Relaxed structures from a DFT study of these cases:
- a 2-atom Sb cluster on α-cristobalite SiO2(101) with 4.9 F per nm²
- a single Sb adatom on α-cristobalite SiO2(101) with 4.9 F per nm²
- a 3-atom Sb cluster on α-cristobalite SiO2(101) with 4.9 F per nm²
- a 4-atom Sb cluster on α-cristobalite SiO2(101) with 4.9 F per nm²
- a 5-atom Sb cluster on α-cristobalite SiO2(101) with 4.9 F per nm²
- a 6-atom Sb cluster on α-cristobalite SiO2(101) with 4.9 F per nm²

They can include metastable forms and reference structures, such as a clean host or a free molecule. Learned potentials proposed many of the starting structures, and made any amorphous part.

A slab (F8H8O56Sb4Si32), relaxed in r2SCAN+rVV10 with the first 40 atoms held:
108
Lattice="12.8567 0 0 -2.0524 12.6918 0 0 0 26.7" pbc="T T F"
H 7.08 2.814 2
H 3.353 5.987 2
H -0.375 9.16 2
H 8.755 12.333 2
H 1.73 0.184 2.474
H 10.859 3.357 2.474
H 7.132 6.53 2.474
H 3.405 9.703 2.474
O 5.86 1.102 3.332
O 2.133 4.275 3.332
O 11.262 7.448 3.332
O 7.535 10.621 3.332
Si 6.589 2.542 3.355
Si 2.862 5.715 3.355
Si -0.866 8.888 3.355
Si 8.264 12.061 3.355
Si 2.254 0.294 3.843
O 9.267 0.518 3.774
Si 11.383 3.467 3.843
O 5.539 3.691 3.774
Si 7.656 6.64 3.843
O 1.812 6.864 3.774
Si 3.929 9.813 3.843
O 10.941 10.037 3.774
O 0 2.816 3.898
O 9.129 5.989 3.898
O 5.402 9.162 3.898
O 1.675 12.335 3.898
Si 5.232 0.017 4.345
O 2.383 1.84 4.29
Si 1.505 3.19 4.345
O 11.512 5.013 4.29
Si 10.634 6.363 4.345
O 7.785 8.186 4.29
Si 6.907 9.536 4.345
O 4.058 11.359 4.29
O 7.806 2.578 4.414
O 4.078 5.75 4.414
O 0.351 8.923 4.414
O 9.48 12.096 4.414
Si 9.105 1.719 4.847
Si 5.376 4.892 4.846
Si 1.649 8.064 4.845
Si 10.778 11.238 4.846
O 10.407 2.675 4.865
O 6.68 5.846 4.866
O 2.953 9.019 4.866
O -0.774 12.191 4.866
O 5.258 0.647 5.833
O 1.54 3.83 5.829
O 10.661 6.992 5.834
O 6.936 10.164 5.834
O 8.917 1.125 6.335
O 5.171 4.298 6.33
O 1.445 7.47 6.33
O 10.574 10.646 6.332
Si 4.699 0.374 7.321
O 0.236 2.106 7.279
Si 0.974 3.544 7.312
O 9.351 5.292 7.321
Si 10.103 6.723 7.322
O 5.637 8.459 7.325
Si 6.379 9.895 7.323
O 1.91 11.628 7.32
O 3.653 1.531 7.728
O -0.075 4.698 7.725
O 9.064 7.886 7.73
O 5.332 11.054 7.724
Si 9.514 1.285 7.832
Si 5.776 4.452 7.823
Si 2.052 7.621 7.822
Si -1.672 10.801 7.822
O 10.988 0.634 7.923
O 7.245 3.79 7.896
O 3.524 6.964 7.891
O -0.203 10.136 7.889
O 9.651 2.842 8.238
O 5.924 6.006 8.237
O 2.196 9.175 8.239
O -1.523 12.355 8.234
Si 12.506 1.006 8.303
Si 8.752 4.172 8.311
Si 5.031 7.34 8.311
Si 1.304 10.511 8.309
O 5.913 0.417 8.382
O 2.18 3.579 8.383
O 11.317 6.755 8.384
O 7.592 9.937 8.386
O 8.515 0.51 8.827
Si 3.488 2.734 8.794
O 4.787 3.682 8.832
Si -0.235 5.901 8.791
O 1.067 6.844 8.831
Si 8.898 9.088 8.796
O 10.202 10.028 8.835
Si 5.165 12.257 8.789
F -0.241 1.614 9.749
F 8.788 4.741 9.777
F 5.066 7.902 9.779
F 1.341 11.075 9.776
F 3.284 2.143 10.23
F -0.444 5.309 10.226
F 8.691 8.491 10.23
F 4.945 11.658 10.22
Sb 8.589 11.927 11.811
Sb 9.824 1.929 12.062
Sb 6.334 12.571 13.368
Sb 10.974 0.591 14.26

A slab (F8H8O56Sb4Si32, net moment 2 μB), relaxed in r2SCAN+rVV10 with the first 40 atoms held:
108
Lattice="12.8567 0 0 -2.0524 12.6918 0 0 0 26.7" pbc="T T F"
H 7.08 2.814 2
H 3.353 5.987 2
H -0.375 9.16 2
H 8.755 12.333 2
H 1.73 0.184 2.474
H 10.859 3.357 2.474
H 7.132 6.53 2.474
H 3.405 9.703 2.474
O 5.86 1.102 3.332
O 2.133 4.275 3.332
O 11.262 7.448 3.332
O 7.535 10.621 3.332
Si 6.589 2.542 3.355
Si 2.862 5.715 3.355
Si -0.866 8.888 3.355
Si 8.264 12.061 3.355
Si 2.254 0.294 3.843
O 9.267 0.518 3.774
Si 11.383 3.467 3.843
O 5.539 3.691 3.774
Si 7.656 6.64 3.843
O 1.812 6.864 3.774
Si 3.929 9.813 3.843
O 10.941 10.037 3.774
O 0 2.816 3.898
O 9.129 5.989 3.898
O 5.402 9.162 3.898
O 1.675 12.335 3.898
Si 5.232 0.017 4.345
O 2.383 1.84 4.29
Si 1.505 3.19 4.345
O 11.512 5.013 4.29
Si 10.634 6.363 4.345
O 7.785 8.186 4.29
Si 6.907 9.536 4.345
O 4.058 11.359 4.29
O 7.806 2.578 4.414
O 4.078 5.75 4.414
O 0.351 8.923 4.414
O 9.48 12.096 4.414
Si 9.106 1.719 4.848
Si 5.376 4.892 4.846
Si 1.649 8.065 4.846
Si 10.778 11.237 4.846
O 10.409 2.676 4.867
O 6.68 5.847 4.867
O 2.953 9.02 4.867
O -0.775 12.193 4.867
O 5.256 0.649 5.832
O 1.537 3.826 5.831
O 10.662 7 5.831
O 6.945 10.165 5.832
O 8.916 1.128 6.337
O 5.169 4.299 6.332
O 1.446 7.471 6.332
O 10.573 10.638 6.329
Si 4.697 0.379 7.321
O 0.233 2.119 7.306
Si 0.98 3.552 7.32
O 9.363 5.291 7.307
Si 10.105 6.727 7.321
O 5.639 8.46 7.321
Si 6.382 9.895 7.319
O 1.902 11.636 7.32
O 3.656 1.539 7.732
O -0.066 4.71 7.73
O 9.064 7.887 7.738
O 5.332 11.057 7.698
Si 9.512 1.288 7.835
Si 5.778 4.456 7.822
Si 2.058 7.629 7.821
Si -1.67 10.797 7.818
O 10.986 0.639 7.93
O 7.248 3.794 7.886
O 3.527 6.966 7.888
O -0.202 10.131 7.887
O 9.646 2.847 8.241
O 5.929 6.01 8.233
O 2.205 9.185 8.229
O -1.517 12.354 8.215
Si 12.508 1 8.307
Si 8.752 4.181 8.302
Si 5.034 7.343 8.311
Si 1.303 10.513 8.308
O 5.913 0.419 8.38
O 2.189 3.59 8.387
O 11.321 6.761 8.382
O 7.591 9.942 8.386
O 8.517 0.499 8.824
Si 3.494 2.741 8.799
O 4.795 3.686 8.837
Si -0.229 5.915 8.793
O 1.072 6.859 8.834
Si 8.897 9.094 8.8
O 10.2 10.036 8.836
Si 5.162 12.25 8.774
F -0.241 1.567 9.772
F 8.785 4.782 9.758
F 5.07 7.905 9.779
F 1.34 11.076 9.776
F 3.288 2.15 10.236
F -0.44 5.324 10.23
F 8.686 8.507 10.237
F 4.936 11.614 10.19
Sb 10.289 2.606 12.105
Sb 8.325 12.544 12.116
Sb 7.547 2.318 12.168
Sb 5.935 12.626 13.479

A slab (F8H8O56Sb4Si32, net moment 2 μB), relaxed in r2SCAN+rVV10 with the first 40 atoms held:
108
Lattice="12.8567 0 0 -2.0524 12.6918 0 0 0 26.7" pbc="T T F"
H 7.08 2.814 2
H 3.353 5.987 2
H -0.375 9.16 2
H 8.755 12.333 2
H 1.73 0.184 2.474
H 10.859 3.357 2.474
H 7.132 6.53 2.474
H 3.405 9.703 2.474
O 5.86 1.102 3.332
O 2.133 4.275 3.332
O 11.262 7.448 3.332
O 7.535 10.621 3.332
Si 6.589 2.542 3.355
Si 2.862 5.715 3.355
Si -0.866 8.888 3.355
Si 8.264 12.061 3.355
Si 2.254 0.294 3.843
O 9.267 0.518 3.774
Si 11.383 3.467 3.843
O 5.539 3.691 3.774
Si 7.656 6.64 3.843
O 1.812 6.864 3.774
Si 3.929 9.813 3.843
O 10.941 10.037 3.774
O 0 2.816 3.898
O 9.129 5.989 3.898
O 5.402 9.162 3.898
O 1.675 12.335 3.898
Si 5.232 0.017 4.345
O 2.383 1.84 4.29
Si 1.505 3.19 4.345
O 11.512 5.013 4.29
Si 10.634 6.363 4.345
O 7.785 8.186 4.29
Si 6.907 9.536 4.345
O 4.058 11.359 4.29
O 7.806 2.578 4.414
O 4.078 5.75 4.414
O 0.351 8.923 4.414
O 9.48 12.096 4.414
Si 9.104 1.718 4.847
Si 5.377 4.892 4.846
Si 1.65 8.065 4.847
Si 10.778 11.237 4.847
O 10.408 2.674 4.868
O 6.681 5.847 4.867
O 2.954 9.021 4.867
O -0.775 12.193 4.867
O 5.262 0.643 5.835
O 1.53 3.819 5.835
O 10.66 6.992 5.833
O 6.947 10.182 5.826
O 8.9 1.124 6.332
O 5.173 4.3 6.332
O 1.453 7.469 6.333
O 10.578 10.641 6.332
Si 4.705 0.369 7.324
O 0.235 2.108 7.325
Si 0.981 3.542 7.327
O 9.379 5.275 7.326
Si 10.109 6.716 7.324
O 5.644 8.446 7.252
Si 6.379 9.886 7.307
O 1.899 11.631 7.319
O 3.665 1.533 7.728
O -0.062 4.7 7.745
O 9.058 7.868 7.734
O 5.327 11.033 7.728
Si 9.509 1.271 7.823
Si 5.789 4.455 7.82
Si 2.062 7.63 7.825
Si -1.675 10.794 7.825
O 10.981 0.613 7.885
O 7.26 3.794 7.884
O 3.534 6.973 7.894
O -0.205 10.131 7.9
O 9.653 2.824 8.244
O 5.936 6.012 8.224
O 2.205 9.186 8.231
O -1.526 12.349 8.236
Si 12.487 0.99 8.313
Si 8.765 4.162 8.316
Si 5.05 7.351 8.276
Si 1.303 10.513 8.315
O 5.92 0.4 8.385
O 2.199 3.58 8.384
O 11.327 6.766 8.38
O 7.582 9.914 8.382
O 8.528 0.486 8.829
Si 3.505 2.735 8.795
O 4.809 3.675 8.829
Si -0.229 5.914 8.796
O 1.073 6.856 8.83
Si 8.892 9.074 8.797
O 10.189 10.024 8.832
Si 5.171 12.238 8.793
F 5.139 7.985 9.713
F 12.52 1.555 9.78
F 8.8 4.729 9.782
F 1.345 11.078 9.782
F 3.308 2.133 10.23
F -0.446 5.341 10.24
F 8.684 8.488 10.235
F 4.963 11.646 10.229
Sb 2.696 5.177 12.041
Sb 5.438 5.398 12.226
Sb 2.63 7.929 12.21
Sb 4.976 7.716 13.64

A slab (F8H8O56Sb4Si32), relaxed in r2SCAN+rVV10 with the first 40 atoms held:
108
Lattice="12.8567 0 0 -2.0524 12.6918 0 0 0 26.7" pbc="T T F"
H 7.08 2.814 2
H 3.353 5.987 2
H -0.375 9.16 2
H 8.755 12.333 2
H 1.73 0.184 2.474
H 10.859 3.357 2.474
H 7.132 6.53 2.474
H 3.405 9.703 2.474
O 5.86 1.102 3.332
O 2.133 4.275 3.332
O 11.262 7.448 3.332
O 7.535 10.621 3.332
Si 6.589 2.542 3.355
Si 2.862 5.715 3.355
Si -0.866 8.888 3.355
Si 8.264 12.061 3.355
Si 2.254 0.294 3.843
O 9.267 0.518 3.774
Si 11.383 3.467 3.843
O 5.539 3.691 3.774
Si 7.656 6.64 3.843
O 1.812 6.864 3.774
Si 3.929 9.813 3.843
O 10.941 10.037 3.774
O 0 2.816 3.898
O 9.129 5.989 3.898
O 5.402 9.162 3.898
O 1.675 12.335 3.898
Si 5.232 0.017 4.345
O 2.383 1.84 4.29
Si 1.505 3.19 4.345
O 11.512 5.013 4.29
Si 10.634 6.363 4.345
O 7.785 8.186 4.29
Si 6.907 9.536 4.345
O 4.058 11.359 4.29
O 7.806 2.578 4.414
O 4.078 5.75 4.414
O 0.351 8.923 4.414
O 9.48 12.096 4.414
Si 9.105 1.719 4.848
Si 5.376 4.892 4.846
Si 1.649 8.065 4.845
Si 10.778 11.237 4.845
O 10.408 2.675 4.865
O 6.68 5.846 4.866
O 2.953 9.02 4.866
O -0.775 12.192 4.866
O 5.256 0.647 5.833
O 1.538 3.823 5.832
O 10.66 6.997 5.832
O 6.945 10.162 5.833
O 8.919 1.13 6.338
O 5.167 4.301 6.331
O 1.445 7.472 6.33
O 10.572 10.64 6.328
Si 4.693 0.374 7.32
O 0.226 2.112 7.297
Si 0.972 3.547 7.317
O 9.35 5.289 7.301
Si 10.097 6.723 7.319
O 5.629 8.46 7.315
Si 6.374 9.894 7.316
O 1.893 11.633 7.315
O 3.651 1.535 7.728
O -0.072 4.706 7.725
O 9.057 7.883 7.735
O 5.326 11.059 7.697
Si 9.505 1.288 7.84
Si 5.77 4.456 7.824
Si 2.048 7.628 7.822
Si -1.679 10.796 7.819
O 10.979 0.639 7.94
O 7.24 3.796 7.894
O 3.518 6.967 7.898
O -0.211 10.131 7.895
O 9.638 2.846 8.248
O 5.919 6.01 8.238
O 2.193 9.182 8.237
O -1.526 12.352 8.22
Si 12.502 1.001 8.308
Si 8.746 4.181 8.304
Si 5.027 7.345 8.309
Si 1.296 10.514 8.308
O 5.903 0.408 8.385
O 2.176 3.578 8.39
O 11.307 6.752 8.386
O 7.578 9.933 8.389
O 8.508 0.5 8.827
Si 3.487 2.736 8.796
O 4.782 3.688 8.834
Si -0.239 5.908 8.791
O 1.058 6.857 8.831
Si 8.888 9.089 8.798
O 10.189 10.034 8.833
Si 5.157 12.247 8.778
F -0.237 1.578 9.768
F 8.783 4.79 9.755
F 5.069 7.915 9.774
F 1.334 11.082 9.773
F 3.286 2.142 10.232
F -0.44 5.317 10.228
F 8.684 8.499 10.235
F 4.938 11.608 10.193
Sb 10.273 2.591 12.096
Sb 8.335 12.516 12.094
Sb 7.519 2.294 12.155
Sb 5.916 12.572 13.438

A slab (F8H8O56Sb4Si32), relaxed in r2SCAN+rVV10 with the first 40 atoms held:
108
Lattice="12.8567 0 0 -2.0524 12.6918 0 0 0 26.7" pbc="T T F"
H 7.08 2.814 2
H 3.353 5.987 2
H -0.375 9.16 2
H 8.755 12.333 2
H 1.73 0.184 2.474
H 10.859 3.357 2.474
H 7.132 6.53 2.474
H 3.405 9.703 2.474
O 5.86 1.102 3.332
O 2.133 4.275 3.332
O 11.262 7.448 3.332
O 7.535 10.621 3.332
Si 6.589 2.542 3.355
Si 2.862 5.715 3.355
Si -0.866 8.888 3.355
Si 8.264 12.061 3.355
Si 2.254 0.294 3.843
O 9.267 0.518 3.774
Si 11.383 3.467 3.843
O 5.539 3.691 3.774
Si 7.656 6.64 3.843
O 1.812 6.864 3.774
Si 3.929 9.813 3.843
O 10.941 10.037 3.774
O 0 2.816 3.898
O 9.129 5.989 3.898
O 5.402 9.162 3.898
O 1.675 12.335 3.898
Si 5.232 0.017 4.345
O 2.383 1.84 4.29
Si 1.505 3.19 4.345
O 11.512 5.013 4.29
Si 10.634 6.363 4.345
O 7.785 8.186 4.29
Si 6.907 9.536 4.345
O 4.058 11.359 4.29
O 7.806 2.578 4.414
O 4.078 5.75 4.414
O 0.351 8.923 4.414
O 9.48 12.096 4.414
Si 9.103 1.718 4.846
Si 5.376 4.892 4.845
Si 1.65 8.065 4.846
Si 10.778 11.238 4.846
O 10.408 2.673 4.866
O 6.681 5.846 4.865
O 2.953 9.02 4.865
O -0.775 12.192 4.865
O 5.263 0.641 5.835
O 1.529 3.817 5.835
O 10.661 6.991 5.834
O 6.945 10.179 5.827
O 8.897 1.125 6.33
O 5.174 4.3 6.331
O 1.453 7.472 6.333
O 10.576 10.643 6.33
O 5.637 8.441 7.248
Si 4.7 0.365 7.321
O 0.23 2.105 7.319
Si 0.975 3.539 7.325
O 9.373 5.269 7.319
Si 10.105 6.71 7.321
Si 6.373 9.88 7.304
O 1.893 11.628 7.313
O 3.662 1.529 7.727
O -0.068 4.696 7.743
O 9.054 7.862 7.733
O 5.321 11.028 7.726
Si 9.502 1.268 7.824
Si 5.782 4.454 7.822
Si 2.056 7.629 7.827
Si -1.683 10.792 7.825
O 10.973 0.611 7.893
O 7.251 3.793 7.894
O 3.528 6.973 7.906
O -0.213 10.131 7.906
O 5.928 6.009 8.234
O 2.195 9.184 8.239
O -1.537 12.345 8.245
Si 12.481 0.989 8.311
O 9.643 2.819 8.252
Si 8.76 4.161 8.313
Si 5.045 7.351 8.28
Si 1.297 10.514 8.312
O 5.91 0.391 8.388
O 2.189 3.571 8.387
O 11.318 6.756 8.383
O 7.572 9.905 8.383
O 8.518 0.484 8.827
Si 3.5 2.73 8.794
O 4.801 3.673 8.83
Si -0.234 5.909 8.796
O 1.064 6.856 8.83
Si 8.885 9.068 8.794
O 10.18 10.02 8.829
Si 5.164 12.231 8.791
F 5.141 7.99 9.714
F 12.517 1.558 9.775
F 8.801 4.735 9.776
F 1.341 11.088 9.775
F 3.308 2.124 10.227
F -0.449 5.335 10.239
F 8.684 8.481 10.233
F 4.961 11.64 10.228
Sb 2.749 5.242 11.944
Sb 5.497 5.457 12.21
Sb 2.657 8 12.188
Sb 5.006 7.779 13.639

A slab (F8H8O56Sb4Si32), relaxed in r2SCAN+rVV10 with the first 40 atoms held:
108
Lattice="12.8567 0 0 -2.0524 12.6918 0 0 0 26.7" pbc="T T F"
H 7.08 2.814 2
H 3.353 5.987 2
H -0.375 9.16 2
H 8.755 12.333 2
H 1.73 0.184 2.474
H 10.859 3.357 2.474
H 7.132 6.53 2.474
H 3.405 9.703 2.474
O 5.86 1.102 3.332
O 2.133 4.275 3.332
O 11.262 7.448 3.332
O 7.535 10.621 3.332
Si 6.589 2.542 3.355
Si 2.862 5.715 3.355
Si -0.866 8.888 3.355
Si 8.264 12.061 3.355
Si 2.254 0.294 3.843
O 9.267 0.518 3.774
Si 11.383 3.467 3.843
O 5.539 3.691 3.774
Si 7.656 6.64 3.843
O 1.812 6.864 3.774
Si 3.929 9.813 3.843
O 10.941 10.037 3.774
O 0 2.816 3.898
O 9.129 5.989 3.898
O 5.402 9.162 3.898
O 1.675 12.335 3.898
Si 5.232 0.017 4.345
O 2.383 1.84 4.29
Si 1.505 3.19 4.345
O 11.512 5.013 4.29
Si 10.634 6.363 4.345
O 7.785 8.186 4.29
Si 6.907 9.536 4.345
O 4.058 11.359 4.29
O 7.806 2.578 4.414
O 4.078 5.75 4.414
O 0.351 8.923 4.414
O 9.48 12.096 4.414
Si 9.104 1.719 4.846
Si 5.376 4.892 4.845
Si 1.649 8.065 4.845
Si 10.779 11.239 4.846
O 10.408 2.674 4.866
O 6.68 5.846 4.866
O 2.954 9.019 4.866
O -0.774 12.194 4.865
O 5.269 0.653 5.831
O 1.529 3.813 5.837
O 10.663 6.99 5.834
O 6.934 10.16 5.836
O 8.904 1.125 6.332
O 5.17 4.296 6.329
O 1.443 7.471 6.33
O 10.583 10.65 6.332
Si 4.697 0.351 7.309
O 0.233 2.087 7.309
Si 0.971 3.524 7.324
O 9.366 5.26 7.298
Si 10.102 6.699 7.318
O 5.633 8.435 7.306
Si 6.376 9.87 7.321
O 1.914 11.602 7.261
O 3.646 1.499 7.73
O -0.073 4.68 7.744
O 9.043 7.843 7.731
O 5.329 11.025 7.739
Si 9.505 1.273 7.826
Si 5.775 4.437 7.822
Si 2.048 7.616 7.822
Si -1.674 10.789 7.829
O 10.973 0.613 7.905
O 7.247 3.782 7.891
O 3.518 6.953 7.892
O -0.198 10.141 7.899
O 2.197 9.168 8.244
Si 12.482 0.987 8.323
O 9.646 2.824 8.252
Si 8.756 4.16 8.303
O 5.914 5.989 8.25
Si 5.026 7.328 8.306
Si 1.316 10.512 8.289
O -1.542 12.338 8.268
O 5.898 0.378 8.387
O 2.185 3.557 8.387
O 11.31 6.734 8.385
O 7.584 9.9 8.389
O 8.504 0.502 8.825
Si 3.49 2.707 8.793
O 4.793 3.65 8.825
Si -0.237 5.893 8.799
O 1.065 6.835 8.828
Si 8.892 9.052 8.792
O 10.198 9.984 8.809
Si 5.161 12.237 8.791
F 1.41 11.137 9.729
F 12.538 1.595 9.771
F 8.794 4.748 9.761
F 5.067 7.91 9.766
F 3.291 2.119 10.231
F -0.439 5.315 10.241
F 8.692 8.459 10.229
F 4.973 11.661 10.239
Sb 8.196 11.883 11.859
Sb -0.605 8.85 11.979
Sb 10.601 10.962 12.359
Sb 0.305 11.325 13.13

A slab (F8H8O56Sb4Si32), relaxed in PBEsol with the first 40 atoms held:
108
Lattice="12.8567 0 0 -2.0524 12.6918 0 0 0 26.7" pbc="T T F"
H 7.08 2.814 2
H 3.353 5.987 2
H -0.375 9.16 2
H 8.755 12.333 2
H 1.73 0.184 2.474
H 10.859 3.357 2.474
H 7.132 6.53 2.474
H 3.405 9.703 2.474
O 5.86 1.102 3.332
O 2.133 4.275 3.332
O 11.262 7.448 3.332
O 7.535 10.621 3.332
Si 6.589 2.542 3.355
Si 2.862 5.715 3.355
Si -0.866 8.888 3.355
Si 8.264 12.061 3.355
Si 2.254 0.294 3.843
O 9.267 0.518 3.774
Si 11.383 3.467 3.843
O 5.539 3.691 3.774
Si 7.656 6.64 3.843
O 1.812 6.864 3.774
Si 3.929 9.813 3.843
O 10.941 10.037 3.774
O 0 2.816 3.898
O 9.129 5.989 3.898
O 5.402 9.162 3.898
O 1.675 12.335 3.898
Si 5.232 0.017 4.345
O 2.383 1.84 4.29
Si 1.505 3.19 4.345
O 11.512 5.013 4.29
Si 10.634 6.363 4.345
O 7.785 8.186 4.29
Si 6.907 9.536 4.345
O 4.058 11.359 4.29
O 7.806 2.578 4.414
O 4.078 5.75 4.414
O 0.351 8.923 4.414
O 9.48 12.096 4.414
Si 9.107 1.718 4.861
O 10.414 2.676 4.881
Si 5.379 4.891 4.858
O 6.686 5.848 4.882
Si 1.652 8.064 4.858
O 2.959 9.021 4.882
Si 10.781 11.237 4.857
O -0.768 12.194 4.882
O 5.259 0.639 5.846
O 1.537 3.815 5.845
O 10.661 6.988 5.845
O 6.941 10.156 5.845
O 8.916 1.135 6.361
O 5.171 4.306 6.354
O 1.447 7.477 6.354
O 10.574 10.646 6.351
Si 4.704 0.382 7.347
Si 0.978 3.554 7.343
Si 10.105 6.729 7.345
Si 6.38 9.903 7.343
O 0.222 2.12 7.35
O 9.35 5.295 7.356
O 5.625 8.47 7.365
O 1.894 11.641 7.366
O 3.658 1.553 7.745
O -0.068 4.724 7.743
O 9.061 7.899 7.749
O 5.333 11.077 7.727
Si -1.672 10.806 7.849
Si 9.511 1.294 7.869
O 7.246 3.784 7.932
Si 5.779 4.465 7.854
O 3.522 6.956 7.933
Si 2.055 7.636 7.853
O -0.206 10.123 7.929
O 10.981 0.622 7.967
O 9.662 2.851 8.293
O 5.942 6.02 8.279
O 2.216 9.191 8.279
O -1.506 12.363 8.266
O 5.915 0.434 8.42
Si 12.498 1.004 8.364
O 2.185 3.604 8.421
Si 8.751 4.181 8.363
O 11.317 6.778 8.419
Si 5.029 7.349 8.364
O 7.589 9.957 8.42
Si 1.3 10.518 8.364
Si 3.494 2.746 8.83
Si -0.233 5.918 8.827
Si 8.896 9.097 8.831
Si 5.168 12.261 8.823
O 8.521 0.521 8.884
O 4.793 3.703 8.882
O 1.068 6.873 8.88
O 10.198 10.048 8.881
F 12.582 1.562 9.841
F 8.778 4.76 9.834
F 5.061 7.901 9.844
F 1.328 11.069 9.843
F 3.285 2.148 10.271
F -0.441 5.321 10.269
F 8.685 8.501 10.273
F 4.948 11.636 10.252
Sb 7.539 2.309 12.534
Sb 10.28 2.619 12.499
Sb 8.338 12.557 12.478
Sb 5.935 12.607 13.825

A slab (F8H8O56Sb4Si32), relaxed in rev-vdW-DF2 with the first 40 atoms held:
108
Lattice="12.8567 0 0 -2.0524 12.6918 0 0 0 26.7" pbc="T T F"
H 7.08 2.814 2
H 3.353 5.987 2
H -0.375 9.16 2
H 8.755 12.333 2
H 1.73 0.184 2.474
H 10.859 3.357 2.474
H 7.132 6.53 2.474
H 3.405 9.703 2.474
O 5.86 1.102 3.332
O 2.133 4.275 3.332
O 11.262 7.448 3.332
O 7.535 10.621 3.332
Si 6.589 2.542 3.355
Si 2.862 5.715 3.355
Si -0.866 8.888 3.355
Si 8.264 12.061 3.355
Si 2.254 0.294 3.843
O 9.267 0.518 3.774
Si 11.383 3.467 3.843
O 5.539 3.691 3.774
Si 7.656 6.64 3.843
O 1.812 6.864 3.774
Si 3.929 9.813 3.843
O 10.941 10.037 3.774
O 0 2.816 3.898
O 9.129 5.989 3.898
O 5.402 9.162 3.898
O 1.675 12.335 3.898
Si 5.232 0.017 4.345
O 2.383 1.84 4.29
Si 1.505 3.19 4.345
O 11.512 5.013 4.29
Si 10.634 6.363 4.345
O 7.785 8.186 4.29
Si 6.907 9.536 4.345
O 4.058 11.359 4.29
O 7.806 2.578 4.414
O 4.078 5.75 4.414
O 0.351 8.923 4.414
O 9.48 12.096 4.414
Si 9.106 1.715 4.867
O 10.416 2.676 4.892
Si 5.377 4.888 4.865
O 6.688 5.847 4.892
Si 1.65 8.061 4.864
O 2.961 9.02 4.892
Si 10.779 11.233 4.864
O -0.767 12.193 4.892
O 5.256 0.653 5.845
O 1.537 3.83 5.843
O 10.661 7.003 5.844
O 6.945 10.167 5.844
O 8.906 1.115 6.362
O 5.158 4.287 6.357
O 1.436 7.459 6.356
O 10.562 10.626 6.353
Si 4.678 0.379 7.337
O 0.213 2.105 7.312
Si 0.958 3.551 7.334
O 9.341 5.278 7.315
Si 10.083 6.726 7.336
O 5.619 8.45 7.332
Si 6.361 9.896 7.333
O 1.883 11.624 7.332
O 3.62 1.542 7.738
O -0.104 4.712 7.736
O 9.025 7.888 7.743
O 5.296 11.064 7.704
Si 9.505 1.27 7.872
O 7.24 3.751 7.927
Si 5.771 4.439 7.858
O 3.52 6.926 7.931
Si 2.051 7.613 7.857
O -0.209 10.09 7.928
Si -1.677 10.78 7.853
O 10.979 0.595 7.972
Si 12.505 0.989 8.343
O 9.665 2.835 8.287
Si 8.75 4.168 8.338
O 5.948 6 8.276
Si 5.032 7.332 8.349
O 2.223 9.174 8.274
Si 1.301 10.502 8.347
O -1.498 12.343 8.257
O 5.885 0.431 8.423
O 2.156 3.6 8.429
O 11.288 6.771 8.425
O 7.56 9.954 8.428
Si 3.465 2.734 8.835
Si -0.259 5.907 8.829
Si 8.868 9.085 8.835
Si 5.136 12.244 8.813
O 8.501 0.494 8.878
O 4.776 3.681 8.886
O 1.053 6.852 8.882
O 10.182 10.029 8.884
F -0.243 1.576 9.814
F 8.784 4.785 9.802
F 5.072 7.911 9.825
F 1.337 11.08 9.823
F 4.909 11.588 10.233
F 3.256 2.121 10.276
F -0.47 5.296 10.271
F 8.653 8.477 10.277
Sb 7.505 2.288 12.349
Sb 10.271 2.597 12.335
Sb 8.326 12.511 12.289
Sb 5.905 12.566 13.652
